Relaxed structures from a DFT study of cyclo[CH2CH2CH2CH2CH2CH2] adsorbed on Ru(10-11)

They can include metastable forms and reference structures, such as a clean host or a free molecule. Learned potentials proposed many of the starting structures, and made any amorphous part.

A slab (C6H12Ru56), relaxed in rev-vdW-DF2 with the first 28 atoms held:
74
Lattice="9.7555 0 0 -4.8777 9.4871 0 0 0 25" pbc="T T F"
Ru 3.493 0 6
Ru 8.371 1.355 6
Ru 3.493 2.711 6
Ru -1.385 4.066 6
Ru 3.493 5.421 6
Ru -1.385 6.777 6
Ru 3.493 8.132 6
Ru 0.866 0 6.343
Ru 5.743 1.355 6.343
Ru 0.866 2.711 6.343
Ru 5.744 4.066 6.343
Ru 0.866 5.421 6.343
Ru 5.744 6.777 6.343
Ru 0.866 8.132 6.343
Ru 7.241 0 8.058
Ru 2.363 1.355 8.058
Ru 7.241 2.711 8.058
Ru 2.363 4.066 8.058
Ru -2.515 5.421 8.058
Ru 2.363 6.777 8.058
Ru -2.515 8.132 8.058
Ru 4.614 0 8.401
Ru -0.264 1.355 8.401
Ru 4.614 2.711 8.401
Ru -0.264 4.066 8.401
Ru 4.614 5.421 8.401
Ru -0.264 6.777 8.401
Ru 4.614 8.132 8.401
Ru 1.222 0.011 10.156
Ru 6.102 1.364 10.153
Ru 1.222 2.719 10.162
Ru 6.101 4.074 10.152
Ru 1.222 5.428 10.156
Ru 6.103 6.784 10.154
Ru 1.226 8.143 10.153
Ru 8.356 0.008 10.488
Ru 3.473 1.36 10.489
Ru -1.397 2.716 10.492
Ru 3.472 4.072 10.489
Ru -1.4 5.424 10.488
Ru 3.473 6.781 10.485
Ru -1.403 8.138 10.485
Ru 5.01 0.008 12.148
Ru 5.015 2.717 12.144
Ru 5.011 5.426 12.148
Ru 0.131 6.79 12.144
Ru 5.011 8.129 12.142
Ru 0.136 1.35 12.163
Ru 0.134 4.085 12.161
Ru 7.212 1.362 12.424
Ru 2.37 2.719 12.445
Ru 7.213 4.074 12.424
Ru 2.351 5.447 12.427
Ru -2.534 6.779 12.432
Ru 2.343 8.144 12.43
Ru -2.524 9.475 12.427
H -0.029 1.409 14.416
H 2.264 2.713 14.504
H -0.021 4.011 14.469
C -0.021 1.427 15.543
H 1.954 0.526 15.579
C 2.171 2.684 15.632
H 7.97 2.689 15.577
C -0.017 3.948 15.592
H 1.96 4.843 15.683
H 9.205 0.509 15.844
H -0.546 4.853 15.93
C 1.433 1.402 16.006
C -0.765 2.68 15.998
H 3.212 2.675 15.99
C 1.435 3.949 16.064
H 1.463 1.282 17.105
H -0.876 2.658 17.099
H 1.459 4.015 17.168

A slab (C6H12Ru56), relaxed in rev-vdW-DF2 with the first 28 atoms held:
74
Lattice="9.7555 0 0 -4.8777 9.4871 0 0 0 25" pbc="T T F"
Ru 3.493 0 6
Ru 8.371 1.355 6
Ru 3.493 2.711 6
Ru -1.385 4.066 6
Ru 3.493 5.421 6
Ru -1.385 6.777 6
Ru 3.493 8.132 6
Ru 0.866 0 6.343
Ru 5.743 1.355 6.343
Ru 0.866 2.711 6.343
Ru 5.744 4.066 6.343
Ru 0.866 5.421 6.343
Ru 5.744 6.777 6.343
Ru 0.866 8.132 6.343
Ru 7.241 0 8.058
Ru 2.363 1.355 8.058
Ru 7.241 2.711 8.058
Ru 2.363 4.066 8.058
Ru -2.515 5.421 8.058
Ru 2.363 6.777 8.058
Ru -2.515 8.132 8.058
Ru 4.614 0 8.401
Ru -0.264 1.355 8.401
Ru 4.614 2.711 8.401
Ru -0.264 4.066 8.401
Ru 4.614 5.421 8.401
Ru -0.264 6.777 8.401
Ru 4.614 8.132 8.401
Ru 1.229 0.008 10.156
Ru 6.104 1.363 10.154
Ru 1.224 2.719 10.153
Ru 6.103 4.075 10.152
Ru 1.225 5.431 10.155
Ru 6.104 6.787 10.155
Ru 1.228 8.14 10.153
Ru 8.361 0.007 10.488
Ru 3.475 1.361 10.488
Ru 8.355 2.719 10.487
Ru 3.476 4.069 10.486
Ru -1.403 5.427 10.489
Ru 3.482 6.782 10.487
Ru -1.403 8.135 10.491
Ru 5.024 0.009 12.139
Ru 0.132 1.366 12.148
Ru 5.013 2.715 12.148
Ru 0.135 4.074 12.15
Ru 5.007 5.423 12.144
Ru 0.144 6.783 12.148
Ru 5.006 8.14 12.147
Ru 2.356 0.014 12.445
Ru 7.226 1.363 12.432
Ru 2.343 2.727 12.429
Ru 7.22 4.064 12.428
Ru 2.349 5.428 12.432
Ru -2.529 6.774 12.444
Ru 2.354 8.14 12.431
H -2.496 6.715 14.543
H -2.108 9.281 14.47
H -0.081 7.679 14.776
H -4.161 8.305 15.463
C -2.236 9.303 15.596
C -2.599 6.809 15.667
H 4.71 0.428 15.819
H 2.22 0.805 15.827
H 6.467 5.996 15.944
C -0.264 7.743 15.871
H -0.798 5.638 15.968
C -3.194 8.179 15.979
C -0.84 9.124 16.191
C -1.212 6.613 16.274
H 0.721 7.614 16.35
H -3.398 8.239 17.065
H -0.908 9.252 17.288
H -1.312 6.587 17.376

A slab (C6H12Ru56), relaxed in rev-vdW-DF2 with the first 28 atoms held:
74
Lattice="9.7555 0 0 -4.8777 9.4871 0 0 0 25" pbc="T T F"
Ru 3.493 0 6
Ru 8.371 1.355 6
Ru 3.493 2.711 6
Ru -1.385 4.066 6
Ru 3.493 5.421 6
Ru -1.385 6.777 6
Ru 3.493 8.132 6
Ru 0.866 0 6.343
Ru 5.743 1.355 6.343
Ru 0.866 2.711 6.343
Ru 5.744 4.066 6.343
Ru 0.866 5.421 6.343
Ru 5.744 6.777 6.343
Ru 0.866 8.132 6.343
Ru 7.241 0 8.058
Ru 2.363 1.355 8.058
Ru 7.241 2.711 8.058
Ru 2.363 4.066 8.058
Ru -2.515 5.421 8.058
Ru 2.363 6.777 8.058
Ru -2.515 8.132 8.058
Ru 4.614 0 8.401
Ru -0.264 1.355 8.401
Ru 4.614 2.711 8.401
Ru -0.264 4.066 8.401
Ru 4.614 5.421 8.401
Ru -0.264 6.777 8.401
Ru 4.614 8.132 8.401
Ru 1.226 0.011 10.156
Ru 6.104 1.364 10.154
Ru 1.226 2.718 10.156
Ru 6.104 4.074 10.154
Ru 1.224 5.431 10.152
Ru 6.102 6.785 10.153
Ru 1.227 8.141 10.153
Ru 8.362 0.006 10.49
Ru 3.475 1.361 10.489
Ru -1.394 2.716 10.49
Ru 3.473 4.07 10.49
Ru -1.4 5.429 10.486
Ru 3.477 6.781 10.486
Ru -1.403 8.139 10.49
Ru 5.02 0.008 12.144
Ru 5.021 2.715 12.145
Ru 0.131 4.081 12.145
Ru 5.012 5.425 12.147
Ru 0.134 6.786 12.149
Ru 5.01 8.131 12.145
Ru 0.13 1.364 12.159
Ru 7.222 1.362 12.43
Ru 2.359 2.732 12.443
Ru 7.224 4.074 12.432
Ru 2.342 5.44 12.427
Ru -2.534 6.773 12.429
Ru 2.347 8.139 12.432
Ru -2.519 9.481 12.443
H 2.514 0.06 14.528
H 2.505 2.683 14.527
H 0.217 1.362 14.595
H 4.271 1.378 15.639
C 2.508 0.11 15.659
C 0.313 1.363 15.71
C 2.499 2.633 15.658
H 0.524 3.526 15.736
H -4.338 8.69 15.739
H 3.031 3.545 15.971
H -1.831 8.689 15.971
C 1.056 0.095 16.13
C 3.256 1.374 16.07
H 9.035 1.36 16.093
C 1.047 2.637 16.128
H 1.045 0.013 17.234
H 3.373 1.375 17.17
H 1.034 2.722 17.232

A slab (C6H12Ru56), relaxed in rev-vdW-DF2 with the first 28 atoms held:
74
Lattice="9.7555 0 0 -4.8777 9.4871 0 0 0 25" pbc="T T F"
Ru 3.493 0 6
Ru 8.371 1.355 6
Ru 3.493 2.711 6
Ru -1.385 4.066 6
Ru 3.493 5.421 6
Ru -1.385 6.777 6
Ru 3.493 8.132 6
Ru 0.866 0 6.343
Ru 5.743 1.355 6.343
Ru 0.866 2.711 6.343
Ru 5.744 4.066 6.343
Ru 0.866 5.421 6.343
Ru 5.744 6.777 6.343
Ru 0.866 8.132 6.343
Ru 7.241 0 8.058
Ru 2.363 1.355 8.058
Ru 7.241 2.711 8.058
Ru 2.363 4.066 8.058
Ru -2.515 5.421 8.058
Ru 2.363 6.777 8.058
Ru -2.515 8.132 8.058
Ru 4.614 0 8.401
Ru -0.264 1.355 8.401
Ru 4.614 2.711 8.401
Ru -0.264 4.066 8.401
Ru 4.614 5.421 8.401
Ru -0.264 6.777 8.401
Ru 4.614 8.132 8.401
Ru 1.225 0.011 10.156
Ru 6.104 1.364 10.154
Ru 1.226 2.718 10.156
Ru 6.104 4.074 10.153
Ru 1.224 5.431 10.152
Ru 6.102 6.785 10.153
Ru 1.226 8.141 10.153
Ru 8.361 0.006 10.49
Ru 3.475 1.361 10.488
Ru -1.394 2.716 10.49
Ru 3.473 4.07 10.49
Ru -1.4 5.429 10.486
Ru 3.477 6.781 10.486
Ru -1.404 8.139 10.49
Ru 5.02 0.008 12.144
Ru 5.022 2.715 12.144
Ru 0.131 4.081 12.145
Ru 5.012 5.425 12.147
Ru 0.134 6.786 12.149
Ru 5.01 8.131 12.145
Ru 0.129 1.364 12.159
Ru 7.221 1.362 12.43
Ru 2.359 2.732 12.442
Ru 7.224 4.074 12.432
Ru 2.342 5.44 12.427
Ru -2.535 6.772 12.428
Ru 2.346 8.139 12.432
Ru -2.519 9.481 12.442
H 2.468 0.048 14.524
H 2.524 2.669 14.521
H 0.203 1.403 14.582
H 4.253 1.325 15.639
C 2.461 0.099 15.655
C 0.296 1.403 15.697
C 2.511 2.621 15.652
H 0.557 3.559 15.72
H -4.406 8.725 15.727
H 3.063 3.521 15.965
H -1.9 8.666 15.97
C 1.007 0.118 16.12
C 3.237 1.346 16.067
H 9.017 1.424 16.077
C 1.058 2.66 16.116
H 0.99 0.036 17.224
H 3.351 1.345 17.168
H 1.043 2.746 17.219

A slab (C6H12Ru56), relaxed in rev-vdW-DF2 with the first 28 atoms held:
74
Lattice="9.7555 0 0 -4.8777 9.4871 0 0 0 25" pbc="T T F"
Ru 3.493 0 6
Ru 8.371 1.355 6
Ru 3.493 2.711 6
Ru -1.385 4.066 6
Ru 3.493 5.421 6
Ru -1.385 6.777 6
Ru 3.493 8.132 6
Ru 0.866 0 6.343
Ru 5.743 1.355 6.343
Ru 0.866 2.711 6.343
Ru 5.744 4.066 6.343
Ru 0.866 5.421 6.343
Ru 5.744 6.777 6.343
Ru 0.866 8.132 6.343
Ru 7.241 0 8.058
Ru 2.363 1.355 8.058
Ru 7.241 2.711 8.058
Ru 2.363 4.066 8.058
Ru -2.515 5.421 8.058
Ru 2.363 6.777 8.058
Ru -2.515 8.132 8.058
Ru 4.614 0 8.401
Ru -0.264 1.355 8.401
Ru 4.614 2.711 8.401
Ru -0.264 4.066 8.401
Ru 4.614 5.421 8.401
Ru -0.264 6.777 8.401
Ru 4.614 8.132 8.401
Ru 1.226 0.01 10.155
Ru 6.106 1.364 10.153
Ru 1.229 2.719 10.156
Ru 6.104 4.074 10.154
Ru 1.225 5.429 10.153
Ru 6.103 6.786 10.152
Ru 1.225 8.142 10.155
Ru 8.36 0.005 10.487
Ru 3.474 1.359 10.491
Ru -1.394 2.717 10.488
Ru 3.475 4.072 10.488
Ru -1.4 5.43 10.487
Ru 3.477 6.78 10.486
Ru -1.403 8.137 10.489
Ru 5.022 0.006 12.148
Ru 0.129 1.364 12.147
Ru 5.024 2.719 12.14
Ru 0.132 4.077 12.148
Ru 5.013 5.426 12.148
Ru 0.135 6.785 12.15
Ru 5.008 8.134 12.145
Ru 7.231 1.363 12.432
Ru 2.356 2.725 12.446
Ru 7.226 4.074 12.433
Ru 2.343 5.438 12.429
Ru -2.535 6.775 12.428
Ru 2.349 8.139 12.432
Ru -2.528 9.485 12.445
H 2.751 2.537 14.483
H -2.446 9.45 14.547
H 4.818 0.989 14.802
H 0.717 1.504 15.46
C 2.614 2.551 15.607
C 2.316 0.049 15.67
H 2.164 3.529 15.837
C 4.624 1.045 15.895
H 4.662 3.219 15.852
H -3.231 8.705 15.94
C 1.683 1.402 15.982
H -0.733 8.413 15.981
C 4.008 2.408 16.215
C -1.175 9.375 16.287
H 5.608 0.942 16.381
H 1.47 1.454 17.066
H 3.927 2.53 17.311
H -1.282 9.342 17.387
